Relaxed point defects in HfSe2 (P-3m1)

Each is one defect in a periodic cell, named by the atoms that it adds and removes. Nearby atoms may have rearranged, and its site needn't be the most stable one. Unless it was free, the lattice is the bulk crystal's, which may come from another functional.

One interstitial Se atom (Hf18Se37, charge -2), relaxed in r2SCAN+rVV10:
55
Lattice="11.2552 0 0 5.6276 9.7473 0 0 0 12.4141" pbc="T T T"
Hf 0.119 0.097 0.35
Hf 3.661 0.086 0.311
Hf 1.889 3.181 0.295
Se 7.505 2.26 1.316
Se 5.7 5.399 1.324
Se 9.316 5.4 1.315
Se 4.242 2.469 1.536
Se 10.785 2.453 1.534
Se 7.506 8.169 1.517
Se 13.144 5.481 1.581
Se 11.3 8.67 1.585
Se 14.971 8.663 1.578
Se 1.908 1.15 1.993
Se 5.594 1.043 4.707
Se 9.405 1.045 4.709
Se 3.717 4.29 4.708
Se 7.503 4.308 4.673
Se 11.277 4.288 4.708
Se 5.623 7.591 4.704
Se 9.377 7.591 4.701
Se 13.131 7.561 4.663
Se 1.868 1.051 4.935
Hf 5.622 3.226 6.233
Hf 9.378 3.225 6.24
Hf 3.742 6.475 6.221
Hf 7.501 6.479 6.229
Hf 11.258 6.479 6.212
Hf 13.122 9.722 6.226
Hf 13.125 3.241 6.359
Hf 9.391 9.71 6.361
Hf 16.854 9.709 6.36
Se 7.496 2.132 7.78
Se 5.615 5.397 7.772
Se 9.385 5.4 7.769
Se 13.124 5.436 7.817
Se 11.29 8.612 7.824
Se 14.961 8.613 7.821
Se 3.793 2.165 7.86
Se 11.204 2.164 7.862
Se 7.496 8.586 7.86
Se 7.503 4.344 10.524
Se 5.555 0.971 10.814
Se 9.47 0.978 10.839
Se 3.605 4.354 10.815
Se 11.405 4.35 10.837
Se 13.142 7.605 10.843
Se 5.569 7.733 10.835
Se 9.448 7.732 10.847
Se 1.876 1.097 10.983
Hf 5.635 3.265 12.03
Hf 9.359 3.276 12.051
Hf 7.497 6.472 12.064
Hf 7.508 0.05 12.369
Hf 3.793 6.516 12.366
Hf 11.227 6.512 12.371

One interstitial Se atom (Hf18Se37), loosely relaxed in r2SCAN+rVV10:
55
Lattice="11.2552 0 0 5.6276 9.7473 0 0 0 12.4141" pbc="T T T"
Hf 11.277 0.28 0.288
Se 3.989 2.204 1.438
Se 7.326 2.196 1.445
Se 5.661 5.437 1.42
Se 9.386 5.468 1.43
Se 13.205 5.478 1.429
Se 14.945 8.649 1.536
Se 11.282 8.693 1.478
Se 7.607 8.647 1.552
Se 10.089 2.126 1.884
Se 12.461 2.158 1.876
Se 3.775 4.22 4.643
Se 7.559 4.219 4.648
Se 5.667 0.961 4.683
Se 11.297 4.216 4.674
Se 5.668 7.507 4.669
Se 9.428 7.5 4.655
Se 13.161 7.498 4.662
Se 1.918 0.942 4.773
Se 9.419 0.94 4.782
Hf 1.918 3.142 6.247
Hf 5.665 3.152 6.191
Hf 3.787 6.394 6.188
Hf 7.556 6.399 6.185
Hf 11.293 6.392 6.193
Hf 9.418 3.144 6.251
Hf 5.665 9.624 6.316
Hf 9.425 9.639 6.27
Hf 13.155 9.639 6.271
Se 5.67 5.323 7.731
Se 3.807 2.079 7.784
Se 7.524 2.084 7.782
Se 11.297 2.084 7.809
Se 9.417 5.323 7.762
Se 13.166 5.325 7.758
Se 7.556 8.519 7.807
Se 11.293 8.534 7.794
Se 15.033 8.52 7.805
Se 5.655 1.082 10.712
Se 3.833 4.457 10.672
Se 7.486 4.451 10.68
Se 11.289 4.327 10.822
Se 9.427 7.626 10.78
Se 13.155 7.631 10.775
Se 1.851 1.107 10.852
Se 9.468 1.113 10.858
Se 5.666 7.802 10.893
Hf 5.664 3.335 12.175
Hf 2.057 3.382 12.188
Hf 9.27 3.391 12.195
Hf 3.797 0.045 12.314
Hf 7.508 0.046 12.309
Hf 7.489 6.643 12.336
Hf 15.078 6.628 12.323
Hf 11.288 6.55 12.368

One interstitial Se atom (Hf18Se37, charge +2), loosely relaxed in r2SCAN+rVV10:
55
Lattice="11.2552 0 0 5.6276 9.7473 0 0 0 12.4141" pbc="T T T"
Hf 2.034 3.147 0.025
Hf 7.585 6.437 0.002
Se 4.1 1.98 1.475
Se 7.605 2.093 1.461
Se 5.7 5.329 1.48
Se 9.462 5.341 1.481
Se 13.168 5.516 1.546
Se 7.589 8.632 1.504
Se 11.341 8.558 1.455
Se 15.092 8.579 1.48
Se 11.051 2.026 1.576
Se 12.884 3.243 2.641
Se 5.501 1.11 4.646
Se 5.484 7.618 4.638
Se 9.238 1.138 4.67
Se 1.734 1.159 4.682
Se 3.586 4.337 4.688
Se 7.372 4.351 4.667
Se 9.258 7.619 4.671
Se 12.976 7.601 4.66
Se 11.063 4.395 4.809
Hf 3.662 0.025 6.215
Hf 7.373 0.03 6.184
Hf 11.075 0.006 6.211
Hf 5.521 3.266 6.227
Hf 7.359 6.53 6.195
Hf 14.857 6.556 6.204
Hf 9.215 3.283 6.288
Hf 11.101 6.557 6.275
Hf 12.974 3.29 6.392
Se 5.474 5.436 7.737
Se 7.361 8.723 7.728
Se 3.635 2.183 7.797
Se 7.343 2.166 7.792
Se 11.094 2.158 7.815
Se 9.207 5.468 7.802
Se 13.019 5.487 7.815
Se 11.121 8.727 7.789
Se 14.864 8.699 7.77
Se 5.732 0.994 10.737
Se 7.576 4.338 10.744
Se 9.424 7.503 10.746
Se 1.946 1.039 10.849
Se 9.491 1.021 10.806
Se 3.808 4.25 10.822
Se 5.736 7.501 10.761
Se 13.226 7.476 10.813
Se 11.402 4.199 10.861
Hf 9.355 3.234 12.246
Hf 11.248 6.451 12.25
Hf 5.73 3.163 12.276
Hf 3.914 6.452 12.309
Hf 5.737 9.606 12.32
Hf 9.505 9.656 12.309
Hf 13.22 9.685 12.336

One interstitial Se atom (Hf18Se37, charge +1, atomic moments summing to 0.7 μB), loosely relaxed in r2SCAN+rVV10:
55
Lattice="11.2552 0 0 5.6276 9.7473 0 0 0 12.4141" pbc="T T T"
Hf 7.582 6.454 0.016
Se 15.082 8.612 1.446
Se 4.022 2.046 1.468
Se 7.553 2.112 1.467
Se 9.483 5.344 1.503
Se 5.703 5.359 1.486
Se 13.28 5.655 1.524
Se 7.581 8.643 1.495
Se 11.32 8.615 1.489
Se 10.918 1.842 1.646
Se 12.651 3.238 2.404
Se 1.752 1.089 4.718
Se 5.508 1.089 4.664
Se 9.251 1.111 4.697
Se 3.607 4.332 4.681
Se 7.387 4.333 4.668
Se 5.502 7.596 4.65
Se 9.271 7.596 4.672
Se 12.993 7.589 4.684
Se 11.079 4.377 4.799
Hf 3.647 0.002 6.232
Hf 7.381 0.011 6.213
Hf 5.509 3.262 6.214
Hf 7.376 6.511 6.204
Hf 14.882 6.515 6.212
Hf 16.745 9.743 6.236
Hf 9.231 3.265 6.292
Hf 13.004 3.265 6.328
Hf 11.114 6.53 6.284
Se 3.643 2.171 7.792
Se 7.356 2.17 7.787
Se 11.124 2.16 7.813
Se 5.506 5.425 7.755
Se 9.223 5.447 7.813
Se 13.024 5.446 7.809
Se 7.38 8.67 7.768
Se 11.135 8.693 7.798
Se 14.879 8.664 7.773
Se 5.709 1.033 10.75
Se 9.456 1.033 10.79
Se 1.949 1.071 10.835
Se 3.827 4.284 10.769
Se 7.589 4.329 10.779
Se 5.759 7.507 10.754
Se 9.446 7.523 10.793
Se 13.216 7.523 10.777
Se 11.379 4.241 10.889
Hf 5.712 3.201 12.295
Hf 9.368 3.227 12.294
Hf 3.875 6.452 12.276
Hf 11.301 6.497 12.315
Hf 5.729 9.608 12.268
Hf 9.499 9.69 12.319
Hf 13.21 9.704 12.327
Hf 2.045 3.205 12.363
